Relaxed structures: I-42d CuGaTe2(110) on Pn-3m Cu2O(110)

1 cell of CuGaTe2(110) on 2 of Cu2O(110), with [1-1-1] along [1-11]; the film is strained by +0.2% and −0.1% in the plane and +0.0% along its normal. The learned potential PET-MAD placed the film on the substrate, for up to three pairs of terminations. DFT then relaxed up to 6 Å on each side of the interface, with the rest of the substrate held and the rest of the film rigid, and the same atoms of each slab alone.

The interface (75 Cu, 11 Ga, 32 O and 22 Te atoms), relaxed in r2SCAN+rVV10:
140
Lattice="4.2398 5.996 0 -4.2398 5.996 0 0 0 60.48" pbc="T T F"
Cu 1.817 3.002 7.483
Cu 1.818 8.998 7.483
O 0.049 3.002 8.136
O 0.049 8.998 8.136
O -1.995 6.001 8.165
O 2.245 6.001 8.165
Cu -0.877 1.411 8.294
Cu -0.875 4.595 8.298
Cu -0.877 7.407 8.294
Cu -0.875 10.591 8.298
Cu -3.097 6.001 9.612
Cu 1.143 6.001 9.612
Cu 0.923 2.997 9.799
Cu 0.923 8.993 9.799
Cu -0.996 4.486 11.15
O -4.189 6.001 11.112
O 0.05 6.001 11.112
Cu -0.996 10.482 11.15
Cu -1 1.518 11.155
O -2.087 3.004 11.179
Cu -1 7.514 11.155
O -2.087 9 11.179
Cu 1.06 2.998 12.634
Cu -3.18 5.996 12.634
Cu 1.06 5.996 12.634
Cu 1.06 8.994 12.634
Cu -1.06 1.499 14.133
O 0 2.998 14.133
Cu -1.06 4.497 14.133
Cu 3.18 4.497 14.133
O -2.12 5.996 14.133
O 2.12 5.996 14.133
Cu -1.06 7.495 14.133
O 0 8.994 14.133
Cu 1.06 2.998 15.632
Cu -3.18 5.996 15.632
Cu 1.06 5.996 15.632
Cu 1.06 8.994 15.632
O 0 0 17.131
Cu -1.06 1.499 17.131
O -2.12 2.998 17.131
O 2.12 2.998 17.131
Cu -1.06 4.497 17.131
Cu 3.18 4.497 17.131
O 0 5.996 17.131
Cu -1.06 7.495 17.131
Cu 1.06 2.998 18.63
Cu -3.18 5.996 18.63
Cu 1.06 5.996 18.63
Cu 1.06 8.994 18.63
Cu -1.06 1.499 20.129
O 0 2.998 20.129
Cu -1.06 4.497 20.129
Cu 3.18 4.497 20.129
O -2.12 5.996 20.129
O 2.12 5.996 20.129
Cu -1.06 7.495 20.129
O 0 8.994 20.129
Cu 1.06 2.998 21.628
Cu -3.18 5.996 21.628
Cu 1.06 5.996 21.628
Cu 1.06 8.994 21.628
O 0 0 23.127
Cu -1.06 1.499 23.127
O -2.12 2.998 23.127
O 2.12 2.998 23.127
Cu -1.06 4.497 23.127
Cu 3.18 4.497 23.127
O 0 5.996 23.127
Cu -1.06 7.495 23.127
Cu 1.06 2.998 24.626
Cu -3.18 5.996 24.626
Cu 1.06 5.996 24.626
Cu 1.06 8.994 24.626
Cu -1.031 1.504 26.035
O 0.013 3.005 26.123
Cu -1.055 4.491 26.068
O -2.094 5.998 26.092
O 2.172 5.993 26.07
Cu -1.025 7.503 26.119
Cu -1.017 10.472 26.124
O 0.071 8.984 26.176
Cu 0.929 5.894 27.417
Cu -3.345 6.147 27.437
Cu 1.172 3.006 27.556
Cu 0.734 9.033 27.907
O -0.331 5.768 28.724
O 3.84 6.316 28.708
Cu 2.978 4.654 28.867
Cu -1.3 7.365 28.867
Cu -1.501 4.339 29.048
O 2.099 3.014 29.163
Cu 2.672 7.687 29.284
O 1.451 9.076 29.597
Cu 0.797 5.641 30.299
Cu -3.526 6.337 30.304
Ga 0.58 2.944 30.455
Cu 0.666 9.969 31.285
Te 2.79 5.515 31.732
Te -1.545 5.762 31.691
Te 0.737 8.645 33.521
Te 0.58 2.883 33.589
Cu 2.887 7.226 33.636
Ga -1.587 7.359 33.751
Cu 0.676 4.251 35.725
Te 2.768 5.718 35.686
Ga 0.708 10.207 35.663
Te -1.397 5.745 35.811
Te 0.747 2.748 37.781
Cu -1.422 7.245 37.83
Ga 2.818 7.246 37.83
Te 0.649 8.745 37.879
Te -1.47 5.747 39.904
Ga 0.698 4.247 39.953
Te 2.867 5.747 40.002
Cu 0.698 10.243 39.953
Te 0.747 8.745 42.028
Te 0.649 2.748 42.125
Ga -1.422 7.245 42.077
Cu 2.818 7.246 42.077
Cu 0.698 4.247 44.2
Te -1.373 5.747 44.249
Te 2.769 5.747 44.151
Ga 0.698 10.243 44.2
Te 0.747 2.748 46.274
Cu -1.422 7.245 46.323
Ga 2.818 7.246 46.323
Te 0.649 8.745 46.372
Ga 0.683 4.235 48.448
Te -1.462 5.769 48.396
Cu 0.71 10.254 48.446
Te 2.853 5.739 48.511
Te 0.828 8.714 50.497
Te 0.627 2.716 50.593
Ga -1.388 7.303 50.558
Cu 2.855 7.044 50.742
Cu 0.785 4.739 52.071
Ga 0.583 10.75 52.101
Te -1.395 5.883 52.754
Te 2.781 5.885 53.037

The strained slab of I-42d CuGaTe2(110) alone (11 Cu, 11 Ga and 22 Te atoms), relaxed in r2SCAN+rVV10:
44
Lattice="4.2398 5.996 0 -4.2398 5.996 0 0 0 35.84" pbc="T T F"
Te 2.832 5.861 6.978
Te -1.476 5.858 7.258
Ga 0.786 4.726 7.901
Cu 0.591 10.704 7.911
Cu 2.743 7.042 9.255
Ga -1.484 7.287 9.448
Te 0.734 8.708 9.411
Te 0.535 2.704 9.504
Te 2.752 5.734 11.487
Cu 0.653 4.247 11.551
Te -1.411 5.766 11.604
Ga 0.684 10.222 11.559
Te 0.714 2.742 13.626
Cu -1.455 7.239 13.675
Ga 2.785 7.239 13.675
Te 0.616 8.738 13.724
Te -1.503 5.74 15.749
Ga 0.665 4.241 15.798
Te 2.834 5.74 15.847
Cu 0.665 10.237 15.798
Ga -1.455 7.239 17.922
Cu 2.785 7.239 17.922
Te 0.714 8.738 17.873
Te 0.617 2.742 17.971
Cu 0.665 4.241 20.045
Te 2.736 5.74 19.996
Ga 0.665 10.237 20.045
Te -1.406 5.74 20.094
Te 0.714 2.742 22.119
Cu -1.455 7.239 22.168
Ga 2.785 7.239 22.168
Te 0.616 8.738 22.217
Te -1.495 5.763 24.241
Ga 0.65 4.228 24.293
Cu 0.677 10.247 24.291
Te 2.82 5.733 24.356
Te 0.795 8.707 26.342
Te 0.595 2.71 26.438
Ga -1.421 7.297 26.403
Cu 2.822 7.038 26.587
Cu 0.752 4.732 27.916
Ga 0.55 10.743 27.946
Te -1.428 5.876 28.599
Te 2.748 5.878 28.882
